Relaxed surfaces of Ca3Te2Se (P63/mmc)

Miller indices refer to the conventional cell with roughly a = 4.3 Å, c = 22.0 Å. A slab's termination, or an adsorbate's site, needn't be the most stable one. Unless it was free, the lattice is the bulk crystal's, which may come from another functional.

A (10-10) slab (18 Ca, 6 Se and 12 Te atoms), relaxed in r2SCAN+rVV10:
36
Lattice="4.3435 0 0 0 22.0403 0 0 0 30.0664" pbc="T T F"
Se 0 16.53 8.042
Ca 2.172 14.828 8.921
Ca 2.172 18.233 8.921
Te 0 12.777 9.904
Te 0 20.284 9.904
Ca 2.172 -0.001 11.233
Ca 2.172 11.021 11.233
Se 2.172 16.53 11.494
Te 0 1.936 12.413
Te 0 9.084 12.413
Ca 0 14.732 12.447
Ca 0 18.328 12.447
Te 2.172 12.853 13.728
Te 2.172 20.208 13.728
Ca 2.172 3.604 13.899
Ca 2.172 7.416 13.899
Se 0 5.51 14.849
Ca 0 0 15.033
Ca 0 11.02 15.033
Se 0 16.53 15.218
Ca 2.172 14.624 16.168
Ca 2.172 18.436 16.168
Te 2.172 1.832 16.339
Te 2.172 9.188 16.339
Ca 0 3.712 17.619
Ca 0 7.308 17.619
Te 0 12.956 17.653
Te 0 20.104 17.653
Se 2.172 5.51 18.572
Ca 2.172 0.001 18.833
Ca 2.172 11.019 18.833
Te 0 1.756 20.163
Te 0 9.264 20.163
Ca 2.172 3.807 21.145
Ca 2.172 7.213 21.145
Se 0 5.51 22.024

A (1 1 -2 12) slab (48 Ca, 16 Se and 32 Te atoms), relaxed in r2SCAN+rVV10:
96
Lattice="7.5232 0 0 0 34.1315 0 0 0 24.968" pbc="T T F"
Te 1.323 14.829 7.253
Te 6.2 31.895 7.253
Te 1.055 3.568 7.43
Te 6.468 20.633 7.43
Ca 7.262 0.725 7.615
Ca 0.262 17.791 7.615
Ca 2.517 11.835 7.74
Ca 5.006 28.901 7.74
Se 3.408 9.038 7.805
Se 4.116 26.104 7.805
Ca 2.201 6.363 7.951
Ca 5.322 23.428 7.951
Te 5.07 12.959 8.781
Te 2.453 30.025 8.781
Te 4.817 1.813 8.896
Ca 3.733 15.859 8.869
Te 2.706 18.879 8.896
Ca 3.79 32.925 8.869
Ca 5.922 9.842 9.072
Ca 1.601 26.908 9.072
Ca 6.25 4.571 9.215
Ca 1.273 21.637 9.215
Se 7.404 7.32 9.284
Se 0.12 24.385 9.284
Ca 0.045 14.281 10.089
Ca 7.478 31.346 10.089
Te 1.199 0.089 10.21
Te 6.325 17.155 10.21
Ca 2.355 3.014 10.305
Ca 5.169 20.08 10.305
Se 3.676 5.726 10.447
Te 1.076 11.354 10.365
Se 3.847 22.791 10.447
Te 6.447 28.42 10.365
Ca 2.382 8.548 10.517
Ca 5.141 25.614 10.517
Te 2.561 15.45 11.648
Te 4.962 32.516 11.648
Ca 3.784 12.555 11.668
Ca 3.739 29.62 11.668
Ca 6.154 1.293 11.75
Ca 1.37 18.359 11.75
Se 7.423 4.02 11.875
Ca 6.192 6.803 11.914
Se 0.101 21.086 11.875
Ca 1.331 23.868 11.914
Te 4.935 9.666 11.966
Te 2.588 26.732 11.966
Te 6.35 13.824 13.002
Te 1.174 30.89 13.002
Se 3.661 2.405 13.093
Ca 5.093 16.688 13.054
Se 3.862 19.47 13.093
Ca 2.43 33.753 13.054
Ca 2.392 5.132 13.218
Ca 5.131 22.197 13.218
Te 1.2 8.04 13.32
Ca 7.501 10.936 13.3
Te 6.323 25.106 13.32
Ca 0.022 28.001 13.3
Se 7.438 0.699 14.521
Ca 1.379 14.942 14.451
Se 0.086 17.765 14.521
Ca 6.144 32.008 14.451
Te 2.686 12.136 14.603
Te 4.837 29.202 14.603
Ca 6.116 3.41 14.663
Ca 1.407 20.476 14.663
Te 4.96 6.335 14.759
Te 2.563 23.401 14.759
Ca 3.717 9.21 14.879
Ca 3.807 26.275 14.879
Se 3.881 16.171 15.684
Se 3.642 33.236 15.684
Ca 2.488 1.853 15.753
Ca 5.035 18.919 15.753
Ca 5.362 13.648 15.896
Ca 2.161 30.714 15.896
Te 1.056 4.611 16.072
Ca 0.029 7.631 16.099
Te 6.467 21.677 16.072
Ca 7.494 24.697 16.099
Te 6.214 10.531 16.187
Te 1.309 27.597 16.187
Ca 5.963 0.062 17.017
Ca 1.561 17.128 17.017
Ca 1.244 11.655 17.228
Se 0.354 14.452 17.163
Ca 6.279 28.721 17.228
Se 7.169 31.518 17.163
Ca 3.5 5.699 17.353
Ca 4.023 22.765 17.353
Te 4.816 2.857 17.538
Te 2.707 19.923 17.538
Te 2.439 8.661 17.715
Te 5.084 25.727 17.715

A (21-30) slab (48 Ca, 16 Se and 32 Te atoms), relaxed in r2SCAN+rVV10:
96
Lattice="11.4919 0 0 0 22.0403 0 0 0 27.8157" pbc="T T F"
Se 0.377 16.53 7.877
Te 4.992 12.844 8.281
Te 4.992 20.217 8.281
Ca 2.511 14.685 8.367
Ca 2.511 18.375 8.367
Ca 7.284 0.122 9.017
Ca 7.284 10.898 9.017
Te 9.731 2.033 9.246
Te 9.731 8.987 9.246
Se 7.727 16.53 9.248
Ca 10.035 14.862 9.518
Ca 10.035 18.199 9.518
Te 0.806 12.784 9.846
Te 0.806 20.277 9.846
Ca 0.59 3.698 10.275
Ca 0.59 7.322 10.275
Ca 3.391 11.197 10.372
Se 3.45 16.53 10.447
Ca 3.391 21.863 10.372
Se 2.753 5.51 10.506
Te 5.612 1.962 10.704
Te 5.612 9.058 10.704
Ca 5.913 14.767 10.677
Ca 5.913 18.293 10.677
Te 8.258 12.82 11.207
Te 8.258 20.24 11.207
Ca 8.151 3.586 11.459
Ca 8.151 7.435 11.459
Ca 10.624 0.112 11.62
Ca 10.624 10.908 11.62
Se 10.432 5.51 11.857
Se 10.807 16.53 11.905
Te 1.651 1.759 12.293
Te 1.651 9.261 12.293
Ca 1.703 14.746 12.278
Ca 1.703 18.314 12.278
Ca 3.968 3.799 12.637
Ca 3.968 7.221 12.637
Te 4.191 12.961 12.762
Te 4.191 20.1 12.762
Ca 6.525 0.091 13.126
Se 6.481 5.51 13.101
Ca 6.525 10.929 13.126
Se 6.657 16.53 13.199
Ca 9.029 14.754 13.575
Ca 9.029 18.307 13.575
Te 9.051 1.818 13.76
Te 9.051 9.202 13.76
Te 11.47 12.838 14.056
Te 11.47 20.223 14.056
Ca 0.001 3.734 14.241
Ca 0.001 7.286 14.241
Se 2.373 5.51 14.617
Ca 2.504 11.112 14.69
Se 2.548 16.53 14.715
Ca 2.504 21.949 14.69
Te 4.838 1.94 15.053
Te 4.838 9.08 15.053
Ca 5.061 14.819 15.179
Ca 5.061 18.241 15.179
Ca 7.326 3.726 15.537
Ca 7.326 7.294 15.537
Te 7.378 12.779 15.522
Te 7.378 20.281 15.522
Se 9.714 5.51 15.911
Se 10.089 16.53 15.958
Ca 9.897 11.132 16.196
Ca 9.897 21.928 16.196
Ca 0.879 14.606 16.357
Ca 0.879 18.455 16.357
Te 0.772 1.8 16.609
Te 0.772 9.22 16.609
Ca 3.117 3.747 17.138
Ca 3.117 7.273 17.138
Te 3.417 12.983 17.112
Te 3.417 20.078 17.112
Se 6.277 16.53 17.31
Ca 5.639 0.177 17.444
Se 5.58 5.51 17.369
Ca 5.639 10.843 17.444
Ca 8.439 14.718 17.541
Ca 8.439 18.343 17.541
Te 8.223 1.763 17.97
Te 8.223 9.257 17.97
Ca 10.487 3.841 18.297
Ca 10.487 7.179 18.297
Se 1.303 5.51 18.568
Te 10.79 13.053 18.57
Te 10.79 20.007 18.57
Ca 1.746 11.142 18.799
Ca 1.746 21.918 18.799
Ca 6.518 3.665 19.448
Ca 6.518 7.355 19.448
Te 4.037 1.824 19.535
Te 4.037 9.196 19.535
Se 8.652 5.51 19.939

A (10-12) slab (18 Ca, 6 Se and 12 Te atoms), relaxed in r2SCAN+rVV10:
36
Lattice="4.3435 0 0 0 23.2889 0 0 0 25.6998" pbc="T T F"
Te 0 0.188 7.567
Se 0 15.378 7.903
Ca 2.172 13.444 8.15
Te 0 11.211 8.458
Ca 2.172 9.104 9.191
Ca 2.172 1.356 9.293
Ca 2.172 16.625 9.313
Ca 0 21.239 9.422
Te 0 6.936 9.777
Ca 2.172 4.901 10.732
Te 0 18.404 10.83
Se 0 2.862 11.088
Se 2.172 14.274 11.144
Te 2.172 22.271 11.309
Ca 0 12.246 11.49
Te 2.172 10.102 12.114
Ca 0 15.529 12.728
Ca 0 7.999 12.85
Ca 2.172 19.644 12.85
Ca 0 0.469 12.972
Te 2.172 5.896 13.585
Ca 0 3.752 14.21
Te 2.172 17.016 14.391
Se 2.172 1.724 14.556
Se 0 13.136 14.612
Te 0 20.883 14.87
Ca 2.172 11.097 14.968
Te 0 9.062 15.923
Ca 0 18.048 16.278
Ca 2.172 14.643 16.407
Ca 2.172 22.662 16.387
Ca 2.172 6.894 16.509
Te 0 4.787 17.242
Ca 2.172 2.554 17.55
Se 0 0.62 17.797
Te 0 15.81 18.133
